Relaxed structures from a DFT study of an adlayer of NH on Co/Si-terminated CoSi2(110)

They can include metastable forms and reference structures, such as a clean host or a free molecule. Learned potentials proposed many of the starting structures, and made any amorphous part.

A slab (Co30H18N18Si60, net moment 1 μB), relaxed in rev-vdW-DF2 with the first 54 atoms held:
126
Lattice="11.3475 0 0 -3.7825 10.6985 0 0 0 25" pbc="T T F"
Co 0 0 6
Si 6.935 0.446 6
Si 9.456 1.337 6
Co 5.043 1.783 6
Si 0.63 2.229 6
Si 3.152 3.12 6
Co -1.261 3.566 6
Si 5.674 4.012 6
Si 8.195 4.904 6
Co 3.783 5.349 6
Si -0.63 5.795 6
Si 1.891 6.687 6
Co -2.522 7.132 6
Si 4.413 7.578 6
Si 6.935 8.47 6
Co 2.522 8.915 6
Si -1.891 9.361 6
Si 0.63 10.253 6
Si 1.261 0.446 7.891
Co 8.195 0.892 7.891
Si 3.783 1.337 7.891
Si 6.304 2.229 7.891
Co 1.891 2.675 7.891
Si 8.826 3.12 7.891
Si 0 4.012 7.891
Co 6.935 4.458 7.891
Si 2.522 4.904 7.891
Si 5.043 5.795 7.891
Co 0.63 6.241 7.891
Si 7.565 6.687 7.891
Si -1.261 7.578 7.891
Co 5.674 8.024 7.891
Si 1.261 8.47 7.891
Si 3.782 9.361 7.891
Co -0.63 9.807 7.891
Si 6.304 10.253 7.891
Co 0 0 9.783
Si 6.935 0.446 9.783
Si 9.456 1.337 9.783
Co 5.043 1.783 9.783
Si 0.63 2.229 9.783
Si 3.152 3.12 9.783
Co -1.261 3.566 9.783
Si 5.674 4.012 9.783
Si 8.195 4.904 9.783
Co 3.783 5.349 9.783
Si -0.63 5.795 9.783
Si 1.891 6.687 9.783
Co -2.522 7.132 9.783
Si 4.413 7.578 9.783
Si 6.935 8.47 9.783
Co 2.522 8.915 9.783
Si -1.891 9.361 9.783
Si 0.63 10.253 9.783
Si 6.629 2.244 11.309
Si 3.685 1.2 11.522
Si 0.136 3.935 11.525
Si 7.503 6.66 11.523
Si 3.904 9.436 11.499
Si 5.068 5.859 11.569
Si -1.288 7.637 11.603
Si 6.386 10.214 11.633
Si 1.262 0.489 11.653
Si 8.973 3.136 11.658
Co 6.813 4.442 11.714
Si 2.5 4.972 11.709
Co 8.34 0.921 11.781
Si 1.277 8.431 11.775
Co 2.064 2.733 11.887
Co 0.425 6.171 11.864
Co -0.612 9.815 11.882
Co 5.631 8.032 12
Co 5.039 2.46 12.718
N 8.3 4.107 13.061
N 1.798 5.771 13.307
Co 3.821 6.244 13.344
Co 8.455 7.785 13.267
Si 6.694 1.047 13.423
Co -0.987 4.258 13.358
Co 3.068 8.624 13.364
Co -3.7 10.55 13.403
H 8.01 3.366 13.749
Si 5.505 4.534 13.7
Si 9.262 1.127 13.835
Si -0.972 6.654 13.822
Si 0.779 2.083 13.854
Si 3.083 3.137 13.93
H 1.543 4.927 13.886
N 6.582 7.973 13.853
Si 0.294 10.598 13.871
Si 8.132 5.62 14.009
H 6.158 7.058 14.054
N 2.081 10.309 14.127
N 10.404 2.467 14.271
N 4.087 1.695 14.375
Si 1.77 7.17 14.404
N 7.769 1.679 14.646
N 3.991 4.543 14.575
N 1.577 3.361 14.819
N 6.69 5.144 14.847
Si -2.183 9.63 14.827
N 1.196 0.697 14.904
N -1.735 5.399 14.914
N 0.175 7.265 14.946
N 6.104 10.536 14.916
H 2.279 10.268 15.137
Si 4.047 7.648 15.171
H 4.605 1.837 15.256
H 10.298 2.754 15.258
Si 6.562 8.903 15.301
N -0.482 9.818 15.294
H -0.05 8.185 15.387
H 3.799 4.891 15.521
H 10.231 0.375 15.726
H 7.589 1.719 15.654
H 6.35 5.666 15.659
H 0.734 0.833 15.817
H 1.552 3.339 15.849
H -1.492 5.396 15.906
N 2.671 6.998 15.956
H -0.461 10.441 16.113
N 5.365 8.034 16.232
N 8.079 9.086 16.161
H 8.372 8.267 16.701
H 2.286 6.853 16.889
H 5.192 8.202 17.224

A slab (Co30H19N19Si60), relaxed in rev-vdW-DF2 with the first 54 atoms held:
128
Lattice="11.3475 0 0 -3.7825 10.6985 0 0 0 25" pbc="T T F"
Co 0 0 6
Si 6.935 0.446 6
Si 9.456 1.337 6
Co 5.043 1.783 6
Si 0.63 2.229 6
Si 3.152 3.12 6
Co -1.261 3.566 6
Si 5.674 4.012 6
Si 8.195 4.904 6
Co 3.783 5.349 6
Si -0.63 5.795 6
Si 1.891 6.687 6
Co -2.522 7.132 6
Si 4.413 7.578 6
Si 6.935 8.47 6
Co 2.522 8.915 6
Si -1.891 9.361 6
Si 0.63 10.253 6
Si 1.261 0.446 7.891
Co 8.195 0.892 7.891
Si 3.783 1.337 7.891
Si 6.304 2.229 7.891
Co 1.891 2.675 7.891
Si 8.826 3.12 7.891
Si 0 4.012 7.891
Co 6.935 4.458 7.891
Si 2.522 4.904 7.891
Si 5.043 5.795 7.891
Co 0.63 6.241 7.891
Si 7.565 6.687 7.891
Si -1.261 7.578 7.891
Co 5.674 8.024 7.891
Si 1.261 8.47 7.891
Si 3.782 9.361 7.891
Co -0.63 9.807 7.891
Si 6.304 10.253 7.891
Co 0 0 9.783
Si 6.935 0.446 9.783
Si 9.456 1.337 9.783
Co 5.043 1.783 9.783
Si 0.63 2.229 9.783
Si 3.152 3.12 9.783
Co -1.261 3.566 9.783
Si 5.674 4.012 9.783
Si 8.195 4.904 9.783
Co 3.783 5.349 9.783
Si -0.63 5.795 9.783
Si 1.891 6.687 9.783
Co -2.522 7.132 9.783
Si 4.413 7.578 9.783
Si 6.935 8.47 9.783
Co 2.522 8.915 9.783
Si -1.891 9.361 9.783
Si 0.63 10.253 9.783
Si 1.456 0.334 11.426
Si 6.473 2.333 11.411
Si 0.195 3.995 11.474
Si 5.165 5.861 11.543
Si -1.152 7.662 11.606
Si 3.782 9.502 11.578
Si 8.946 3.182 11.671
Si 7.634 6.764 11.669
Si 1.218 8.624 11.688
Si 6.342 10.338 11.693
Si 4.014 1.175 11.751
Si 2.738 5.188 11.768
Co 0.647 6.258 11.816
Co 5.519 8.123 11.794
Co 1.861 2.411 11.92
Co 6.944 4.535 11.864
Co 8.207 1.026 12.071
H 4.119 3.457 12.27
Co -0.656 9.918 12.586
N 3.177 3.675 12.665
N 6.964 7.744 13.108
N 8.576 4.228 13.157
N 2.153 6.126 13.235
Co 0.372 0.236 13.286
Co 5.528 2.013 13.314
Co 2.402 9.729 13.341
Co -0.663 4.426 13.386
Co -2.343 7.755 13.421
Co 4.231 6.319 13.478
Si 9.772 1.277 13.718
H 6.539 6.985 13.676
H 8.349 3.475 13.843
H 1.845 5.395 13.916
Si 4.373 8.539 13.898
Si -0.507 6.667 13.974
Si 0.934 2.346 14.11
Si 6.162 4.305 14.076
Si 8.607 5.71 14.207
Si 2.042 7.674 14.156
Si 7.121 9.148 14.175
Si 7.277 1.053 14.358
N -0.765 2.76 14.394
Si 3.406 3.437 14.372
Si 4.426 0.13 14.492
Si -1.741 9.984 14.715
N 4.114 1.899 14.795
N 6.79 2.758 14.813
N 4.546 4.694 14.78
N 1.824 3.636 14.989
N 5.644 8.991 15.019
N 1.144 0.826 15.103
N -1.273 5.438 15.089
N 7.129 5.439 15.059
N 0.651 7.351 15.082
N 3.512 7.464 15.063
N 8.812 0.919 15.191
N -2.865 8.724 15.248
N 2.313 10.697 15.203
H 10.277 3.018 15.341
H 6.657 6.206 15.544
H 0.273 8.179 15.581
H 5.391 9.832 15.563
H 4.598 2.07 15.693
H 4.555 5.067 15.735
N -0.316 9.996 15.732
H 6.499 2.74 15.804
H 0.458 0.705 15.859
H 8.933 1.521 16.012
H 1.681 3.677 16.002
H -0.985 5.216 16.042
H 3.746 7.345 16.049
H 2.539 10.064 15.98
H -2.84 8.211 16.132
H -0.388 10.424 16.662

A slab (Co30H19N19Si60), relaxed in rev-vdW-DF2 with the first 54 atoms held:
128
Lattice="11.3475 0 0 -3.7825 10.6985 0 0 0 25" pbc="T T F"
Co 0 0 6
Si 6.935 0.446 6
Si 9.456 1.337 6
Co 5.043 1.783 6
Si 0.63 2.229 6
Si 3.152 3.12 6
Co -1.261 3.566 6
Si 5.674 4.012 6
Si 8.195 4.904 6
Co 3.783 5.349 6
Si -0.63 5.795 6
Si 1.891 6.687 6
Co -2.522 7.132 6
Si 4.413 7.578 6
Si 6.935 8.47 6
Co 2.522 8.915 6
Si -1.891 9.361 6
Si 0.63 10.253 6
Si 1.261 0.446 7.891
Co 8.195 0.892 7.891
Si 3.783 1.337 7.891
Si 6.304 2.229 7.891
Co 1.891 2.675 7.891
Si 8.826 3.12 7.891
Si 0 4.012 7.891
Co 6.935 4.458 7.891
Si 2.522 4.904 7.891
Si 5.043 5.795 7.891
Co 0.63 6.241 7.891
Si 7.565 6.687 7.891
Si -1.261 7.578 7.891
Co 5.674 8.024 7.891
Si 1.261 8.47 7.891
Si 3.782 9.361 7.891
Co -0.63 9.807 7.891
Si 6.304 10.253 7.891
Co 0 0 9.783
Si 6.935 0.446 9.783
Si 9.456 1.337 9.783
Co 5.043 1.783 9.783
Si 0.63 2.229 9.783
Si 3.152 3.12 9.783
Co -1.261 3.566 9.783
Si 5.674 4.012 9.783
Si 8.195 4.904 9.783
Co 3.783 5.349 9.783
Si -0.63 5.795 9.783
Si 1.891 6.687 9.783
Co -2.522 7.132 9.783
Si 4.413 7.578 9.783
Si 6.935 8.47 9.783
Co 2.522 8.915 9.783
Si -1.891 9.361 9.783
Si 0.63 10.253 9.783
Si 1.458 0.335 11.426
Si 6.461 2.334 11.418
Si 0.193 4.001 11.482
Si 5.16 5.862 11.539
Si 8.908 3.159 11.627
Si -1.144 7.671 11.597
Si 3.778 9.498 11.578
Si 7.624 6.779 11.68
Si 1.221 8.63 11.689
Si 6.341 10.335 11.694
Si 4.014 1.181 11.75
Si 2.732 5.185 11.764
Co 0.654 6.268 11.814
Co 5.514 8.118 11.807
Co 1.864 2.414 11.91
Co 6.946 4.548 11.867
Co 8.197 1.019 12.069
H 4.119 3.46 12.276
Co -0.65 9.926 12.586
N 3.175 3.677 12.665
N 8.627 4.203 13.108
N 6.951 7.751 13.128
N 2.163 6.136 13.234
Co 0.37 0.239 13.284
Co 5.52 2.018 13.324
Co 2.4 9.736 13.344
Co -0.633 4.468 13.406
Co -2.339 7.782 13.402
Co 4.23 6.32 13.475
Si 9.771 1.288 13.71
H 8.386 3.474 13.812
H 6.592 6.999 13.758
H 1.85 5.404 13.914
Si 4.371 8.554 13.897
Si -0.513 6.688 13.992
Si 0.934 2.345 14.101
Si 6.147 4.3 14.061
Si 8.608 5.705 14.121
Si 2.044 7.681 14.162
Si 7.11 9.157 14.184
Si 7.273 1.066 14.366
N -0.76 2.777 14.379
Si 3.4 3.438 14.374
Si 4.425 0.131 14.495
Si -1.744 9.986 14.716
N 4.1 1.896 14.798
N 6.774 2.766 14.835
N 4.54 4.689 14.781
N 7.096 5.514 14.935
N 1.815 3.641 14.982
N 5.626 9.037 15.017
N 1.142 0.829 15.101
N -1.325 5.48 15.102
N 0.656 7.356 15.095
N 3.521 7.465 15.059
N 6.097 0.004 15.209
N 8.814 0.953 15.192
N -2.87 8.728 15.245
H -1.061 3.023 15.331
H 5.374 9.892 15.54
H 0.283 8.187 15.595
H 4.566 2.064 15.707
H 4.541 5.112 15.714
N -0.318 9.996 15.734
H 6.426 2.716 15.806
H 0.454 0.709 15.856
H 8.933 1.57 16.001
H 1.664 3.685 15.993
H 7.047 5.601 15.952
H 3.77 7.365 16.044
H 2.54 10.068 15.985
H -1.058 5.219 16.052
H -2.843 8.192 16.115
H -0.392 10.427 16.663

A slab (Co30H19N19Si60), relaxed in rev-vdW-DF2 with the first 54 atoms held:
128
Lattice="11.3475 0 0 -3.7825 10.6985 0 0 0 25" pbc="T T F"
Co 0 0 6
Si 6.935 0.446 6
Si 9.456 1.337 6
Co 5.043 1.783 6
Si 0.63 2.229 6
Si 3.152 3.12 6
Co -1.261 3.566 6
Si 5.674 4.012 6
Si 8.195 4.904 6
Co 3.783 5.349 6
Si -0.63 5.795 6
Si 1.891 6.687 6
Co -2.522 7.132 6
Si 4.413 7.578 6
Si 6.935 8.47 6
Co 2.522 8.915 6
Si -1.891 9.361 6
Si 0.63 10.253 6
Si 1.261 0.446 7.891
Co 8.195 0.892 7.891
Si 3.783 1.337 7.891
Si 6.304 2.229 7.891
Co 1.891 2.675 7.891
Si 8.826 3.12 7.891
Si 0 4.012 7.891
Co 6.935 4.458 7.891
Si 2.522 4.904 7.891
Si 5.043 5.795 7.891
Co 0.63 6.241 7.891
Si 7.565 6.687 7.891
Si -1.261 7.578 7.891
Co 5.674 8.024 7.891
Si 1.261 8.47 7.891
Si 3.782 9.361 7.891
Co -0.63 9.807 7.891
Si 6.304 10.253 7.891
Co 0 0 9.783
Si 6.935 0.446 9.783
Si 9.456 1.337 9.783
Co 5.043 1.783 9.783
Si 0.63 2.229 9.783
Si 3.152 3.12 9.783
Co -1.261 3.566 9.783
Si 5.674 4.012 9.783
Si 8.195 4.904 9.783
Co 3.783 5.349 9.783
Si -0.63 5.795 9.783
Si 1.891 6.687 9.783
Co -2.522 7.132 9.783
Si 4.413 7.578 9.783
Si 6.935 8.47 9.783
Co 2.522 8.915 9.783
Si -1.891 9.361 9.783
Si 0.63 10.253 9.783
Si 1.435 0.344 11.43
Si 6.47 2.328 11.416
Si 0.194 3.992 11.479
Si 5.161 5.857 11.543
Si -1.15 7.662 11.599
Si 3.786 9.502 11.574
Si 4.002 1.187 11.745
Si 8.945 3.18 11.674
Si 2.718 5.145 11.739
Si 7.634 6.757 11.668
Si 1.216 8.627 11.682
Si 6.346 10.339 11.698
Co 0.65 6.258 11.798
Co 5.521 8.122 11.792
Co 6.94 4.529 11.866
Co 1.853 2.411 11.959
Co 8.21 1.026 12.074
H 4.125 3.459 12.317
Co -0.665 9.917 12.555
N 3.174 3.679 12.692
N 6.963 7.741 13.106
N 8.569 4.213 13.161
N 2.188 6.145 13.193
Co 0.369 0.232 13.296
Co 5.513 2.013 13.314
Co 2.405 9.735 13.332
Co -0.639 4.413 13.401
Co -2.339 7.738 13.413
Co 4.245 6.326 13.482
Si 9.782 1.288 13.727
H 6.544 6.98 13.678
H 8.344 3.462 13.847
H 1.836 5.421 13.847
Si 4.378 8.55 13.899
Si -0.506 6.644 13.961
Si 6.149 4.304 14.08
Si 2.046 7.685 14.137
Si 0.957 2.317 14.198
Si 8.605 5.696 14.2
Si 7.124 9.14 14.176
Si 7.271 1.062 14.359
N -0.743 2.757 14.427
Si 3.377 3.456 14.414
Si 4.42 0.13 14.466
Si -1.732 9.946 14.699
N 4.073 1.897 14.77
N 6.757 2.753 14.819
N 4.536 4.705 14.791
N 7.124 5.439 15.049
N 5.648 8.998 15.024
N 1.149 0.769 15.113
N -1.281 5.428 15.094
N 0.667 7.311 15.066
N 3.508 7.477 15.056
N 6.087 0.004 15.19
N 8.807 0.931 15.188
N 1.866 3.511 15.197
N -2.858 8.688 15.237
H -1.064 3.012 15.369
H 1.38 4.385 15.413
H 6.665 6.197 15.559
H 0.291 8.124 15.59
H 5.397 9.846 15.558
H 4.502 2.041 15.702
N -0.301 9.97 15.704
H 6.437 2.72 15.801
H 4.561 5.065 15.751
H 0.501 0.654 15.902
H 8.93 1.511 16.023
H 3.731 7.351 16.044
H 2.521 10.07 15.97
H -1.023 5.234 16.062
H -2.835 8.179 16.123
H -0.382 10.404 16.632

A slab (Co30H19N19Si60), relaxed in rev-vdW-DF2 with the first 54 atoms held:
128
Lattice="11.3475 0 0 -3.7825 10.6985 0 0 0 25" pbc="T T F"
Co 0 0 6
Si 6.935 0.446 6
Si 9.456 1.337 6
Co 5.043 1.783 6
Si 0.63 2.229 6
Si 3.152 3.12 6
Co -1.261 3.566 6
Si 5.674 4.012 6
Si 8.195 4.904 6
Co 3.783 5.349 6
Si -0.63 5.795 6
Si 1.891 6.687 6
Co -2.522 7.132 6
Si 4.413 7.578 6
Si 6.935 8.47 6
Co 2.522 8.915 6
Si -1.891 9.361 6
Si 0.63 10.253 6
Si 1.261 0.446 7.891
Co 8.195 0.892 7.891
Si 3.783 1.337 7.891
Si 6.304 2.229 7.891
Co 1.891 2.675 7.891
Si 8.826 3.12 7.891
Si 0 4.012 7.891
Co 6.935 4.458 7.891
Si 2.522 4.904 7.891
Si 5.043 5.795 7.891
Co 0.63 6.241 7.891
Si 7.565 6.687 7.891
Si -1.261 7.578 7.891
Co 5.674 8.024 7.891
Si 1.261 8.47 7.891
Si 3.782 9.361 7.891
Co -0.63 9.807 7.891
Si 6.304 10.253 7.891
Co 0 0 9.783
Si 6.935 0.446 9.783
Si 9.456 1.337 9.783
Co 5.043 1.783 9.783
Si 0.63 2.229 9.783
Si 3.152 3.12 9.783
Co -1.261 3.566 9.783
Si 5.674 4.012 9.783
Si 8.195 4.904 9.783
Co 3.783 5.349 9.783
Si -0.63 5.795 9.783
Si 1.891 6.687 9.783
Co -2.522 7.132 9.783
Si 4.413 7.578 9.783
Si 6.935 8.47 9.783
Co 2.522 8.915 9.783
Si -1.891 9.361 9.783
Si 0.63 10.253 9.783
Si 1.465 0.316 11.437
Si 6.455 2.342 11.433
Si 0.186 3.996 11.484
Si 5.147 5.866 11.542
Si 8.887 3.172 11.6
Si -1.148 7.662 11.603
Si 3.775 9.508 11.584
Si 3.978 1.154 11.737
Si 7.625 6.774 11.67
Si 1.218 8.622 11.688
Si 6.341 10.313 11.685
Si 2.721 5.161 11.761
Co 0.65 6.26 11.813
Co 5.5 8.12 11.838
Co 8.231 1.032 11.916
Co 1.853 2.405 11.902
Co 6.944 4.568 11.854
H 4.113 3.437 12.275
Co -0.653 9.893 12.617
N 3.171 3.654 12.667
N 8.641 4.199 13.088
N 6.963 7.722 13.122
N 2.153 6.111 13.235
Co 0.357 0.198 13.286
Co 5.468 1.957 13.305
Co -0.64 4.465 13.409
Co -2.339 7.771 13.414
Co 2.384 9.719 13.357
Co 4.216 6.307 13.482
Si 9.757 1.274 13.629
H 6.58 6.972 13.737
H 8.377 3.467 13.784
H 1.836 5.379 13.912
Si 4.35 8.541 13.917
Si 6.143 4.287 14.028
Si -0.523 6.672 14.018
Si 0.912 2.318 14.093
Si 8.597 5.687 14.118
Si 2.038 7.656 14.157
Si 7.112 9.122 14.195
Si 7.239 1.043 14.342
N -0.784 2.758 14.332
Si 3.387 3.409 14.378
Si 4.409 0.112 14.526
Si -1.758 9.966 14.74
N 4.088 1.878 14.833
N 6.782 2.754 14.761
N 4.533 4.665 14.762
N 1.795 3.617 14.971
N 7.088 5.483 14.956
N 1.117 0.808 15.104
N 8.798 0.928 15.085
N -1.346 5.47 15.117
N 0.662 7.332 15.109
N 3.509 7.446 15.08
N 5.629 9.005 15.074
N 2.304 10.682 15.219
H 10.205 2.882 15.288
N -2.882 8.701 15.271
H 5.221 10.678 15.453
H 0.294 8.161 15.614
H 4.6 2.068 15.711
H 4.571 5.059 15.707
H 0.417 0.697 15.849
H 6.571 2.725 15.772
N -0.336 9.975 15.763
H 5.647 8.376 15.879
H 1.637 3.655 15.982
H -1.083 5.119 16.038
H 7.157 5.361 15.971
H 2.545 10.055 15.997
H 3.66 7.247 16.072
H -2.818 8.137 16.121
H -0.413 10.411 16.69

A slab (Co30H19N19Si60, net moment 0.1 μB), relaxed in rev-vdW-DF2 with the first 54 atoms held:
128
Lattice="11.3475 0 0 -3.7825 10.6985 0 0 0 25" pbc="T T F"
Co 0 0 6
Si 6.935 0.446 6
Si 9.456 1.337 6
Co 5.043 1.783 6
Si 0.63 2.229 6
Si 3.152 3.12 6
Co -1.261 3.566 6
Si 5.674 4.012 6
Si 8.195 4.904 6
Co 3.783 5.349 6
Si -0.63 5.795 6
Si 1.891 6.687 6
Co -2.522 7.132 6
Si 4.413 7.578 6
Si 6.935 8.47 6
Co 2.522 8.915 6
Si -1.891 9.361 6
Si 0.63 10.253 6
Si 1.261 0.446 7.891
Co 8.195 0.892 7.891
Si 3.783 1.337 7.891
Si 6.304 2.229 7.891
Co 1.891 2.675 7.891
Si 8.826 3.12 7.891
Si 0 4.012 7.891
Co 6.935 4.458 7.891
Si 2.522 4.904 7.891
Si 5.043 5.795 7.891
Co 0.63 6.241 7.891
Si 7.565 6.687 7.891
Si -1.261 7.578 7.891
Co 5.674 8.024 7.891
Si 1.261 8.47 7.891
Si 3.782 9.361 7.891
Co -0.63 9.807 7.891
Si 6.304 10.253 7.891
Co 0 0 9.783
Si 6.935 0.446 9.783
Si 9.456 1.337 9.783
Co 5.043 1.783 9.783
Si 0.63 2.229 9.783
Si 3.152 3.12 9.783
Co -1.261 3.566 9.783
Si 5.674 4.012 9.783
Si 8.195 4.904 9.783
Co 3.783 5.349 9.783
Si -0.63 5.795 9.783
Si 1.891 6.687 9.783
Co -2.522 7.132 9.783
Si 4.413 7.578 9.783
Si 6.935 8.47 9.783
Co 2.522 8.915 9.783
Si -1.891 9.361 9.783
Si 0.63 10.253 9.783
Si 1.471 0.334 11.42
Si 6.452 2.328 11.418
Si 0.196 3.999 11.494
Si 5.154 5.864 11.535
Si 8.888 3.154 11.619
Si -1.145 7.668 11.595
Si 3.773 9.497 11.575
Si 2.678 5.14 11.723
Si 7.613 6.779 11.674
Si 1.221 8.633 11.685
Si 6.334 10.335 11.691
Si 4.023 1.178 11.751
Co 0.654 6.273 11.819
Co 5.511 8.123 11.809
Co 1.889 2.416 11.88
Co 6.939 4.542 11.866
Co 8.184 1.016 12.084
H 4.141 3.476 12.265
Co -0.643 9.923 12.587
N 3.197 3.678 12.655
N 8.608 4.199 13.098
N 6.949 7.758 13.124
N 2.198 6.142 13.208
Co 0.37 0.233 13.274
Co 5.528 2.013 13.333
Co 2.399 9.747 13.343
Co -0.621 4.498 13.434
Co -2.344 7.794 13.396
Co 4.26 6.347 13.498
Si 9.77 1.286 13.712
H 8.381 3.473 13.808
H 6.613 7.002 13.761
H 1.893 5.419 13.898
Si 4.363 8.586 13.91
Si -0.529 6.711 14.002
Si 0.936 2.332 14.072
Si 6.138 4.278 14.059
Si 8.593 5.709 14.097
Si 2.04 7.683 14.142
Si 7.11 9.16 14.183
Si 7.278 1.065 14.379
N -0.751 2.772 14.374
Si 3.399 3.437 14.363
Si 4.428 0.131 14.5
Si -1.738 9.981 14.712
N 4.096 1.898 14.8
N 4.535 4.683 14.791
N 6.779 2.765 14.851
N 1.799 3.654 14.933
N 7.068 5.53 14.898
N 5.63 9.04 15.025
N 1.152 0.828 15.086
N -1.358 5.503 15.109
N 0.663 7.351 15.091
N 3.506 7.493 15.062
N 6.097 0.006 15.219
N 8.821 0.955 15.201
N -2.873 8.733 15.245
H -1.037 3.002 15.335
H 0.305 8.181 15.603
H 5.388 9.889 15.561
H 4.563 2.071 15.706
H 4.541 5.087 15.733
N -0.316 9.991 15.736
H 0.468 0.717 15.845
H 6.429 2.716 15.821
H 1.619 3.731 15.938
H 7.002 5.658 15.91
H 8.942 1.575 16.007
H 3.736 7.375 16.049
H 2.538 10.061 15.988
H -1.113 5.207 16.054
H -2.842 8.191 16.11
H -0.395 10.424 16.664

A slab (Co30H21N21Si60), relaxed in rev-vdW-DF2 with the first 54 atoms held:
132
Lattice="11.3475 0 0 -3.7825 10.6985 0 0 0 25" pbc="T T F"
Co 0 0 6
Si 6.935 0.446 6
Si 9.456 1.337 6
Co 5.043 1.783 6
Si 0.63 2.229 6
Si 3.152 3.12 6
Co -1.261 3.566 6
Si 5.674 4.012 6
Si 8.195 4.904 6
Co 3.783 5.349 6
Si -0.63 5.795 6
Si 1.891 6.687 6
Co -2.522 7.132 6
Si 4.413 7.578 6
Si 6.935 8.47 6
Co 2.522 8.915 6
Si -1.891 9.361 6
Si 0.63 10.253 6
Si 1.261 0.446 7.891
Co 8.195 0.892 7.891
Si 3.783 1.337 7.891
Si 6.304 2.229 7.891
Co 1.891 2.675 7.891
Si 8.826 3.12 7.891
Si 0 4.012 7.891
Co 6.935 4.458 7.891
Si 2.522 4.904 7.891
Si 5.043 5.795 7.891
Co 0.63 6.241 7.891
Si 7.565 6.687 7.891
Si -1.261 7.578 7.891
Co 5.674 8.024 7.891
Si 1.261 8.47 7.891
Si 3.782 9.361 7.891
Co -0.63 9.807 7.891
Si 6.304 10.253 7.891
Co 0 0 9.783
Si 6.935 0.446 9.783
Si 9.456 1.337 9.783
Co 5.043 1.783 9.783
Si 0.63 2.229 9.783
Si 3.152 3.12 9.783
Co -1.261 3.566 9.783
Si 5.674 4.012 9.783
Si 8.195 4.904 9.783
Co 3.783 5.349 9.783
Si -0.63 5.795 9.783
Si 1.891 6.687 9.783
Co -2.522 7.132 9.783
Si 4.413 7.578 9.783
Si 6.935 8.47 9.783
Co 2.522 8.915 9.783
Si -1.891 9.361 9.783
Si 0.63 10.253 9.783
Si 1.351 0.558 11.527
Si 5.136 5.881 11.451
Si 3.811 1.289 11.61
Co 1.845 2.803 11.629
Si 8.726 3.064 11.603
Si 0.08 4.133 11.569
Si 7.583 6.577 11.627
Si 1.228 8.481 11.646
Si 3.897 9.327 11.551
Si -1.419 7.795 11.701
Co -0.594 9.872 11.717
Si 6.483 10.128 11.657
Co 8.348 0.797 11.778
Si 6.302 1.861 11.78
Si 2.418 5.149 11.775
Co 6.577 4.253 11.969
Co 5.702 7.984 12.088
Co 0.37 6.372 12.283
H 4.04 3.442 12.611
N 3.529 2.571 12.873
N 8.117 3.802 13.197
Co 2.524 9.923 13.223
Co -1.206 4.211 13.315
Co 4.143 5.493 13.294
Co -2.735 10.022 13.332
Co 8.681 7.195 13.464
Co 4.985 1.292 13.648
Si 0.762 2.502 13.608
Si 9.457 0.902 13.739
H 7.929 2.969 13.785
N 6.785 7.656 13.759
Si 4.141 8.447 13.805
N 10.417 2.384 14.038
Si 1.505 7.206 14.029
N 1.654 1.071 14.178
Si 5.742 3.975 14.202
H 6.362 6.798 14.162
N 3.262 6.939 14.219
Si 8.226 5.22 14.283
N 6.942 10.44 14.348
Si 3.02 2.628 14.595
Si -0.59 6.01 14.578
N 1.448 8.904 14.67
Si 6.818 0.7 14.906
N 6.292 2.437 14.865
N 1.507 3.368 14.943
N 4.097 4.118 14.855
Si 6.63 8.861 15.018
H -0.891 2.517 15.06
H 1.481 4.39 15.079
N 6.711 5.126 15.123
H 11.07 0.246 15.181
H 1.454 0.941 15.182
N 8.5 0.898 15.226
H 3.428 6.736 15.215
N 9.635 4.78 15.267
N -1.608 7.292 15.258
Si -1.987 8.985 15.257
N 0.933 6.196 15.386
N 4.963 8.652 15.395
Si 0.656 10.406 15.449
N 3.875 1.442 15.524
H 2.116 8.783 15.451
H 3.947 4.62 15.735
H 8.702 1.615 15.932
H 6.015 2.542 15.856
H 4.613 9.469 15.908
H 9.814 4.07 15.978
H 6.66 5.166 16.142
H -2.06 6.869 16.075
H 4.512 1.871 16.199
N 7.854 8.918 16.234
N -0.729 9.709 16.25
N 5.936 0.141 16.342
H 0.909 6.592 16.333
H -1.144 10.453 16.822
H 2.577 10.217 17.032
H 7.819 8.376 17.098
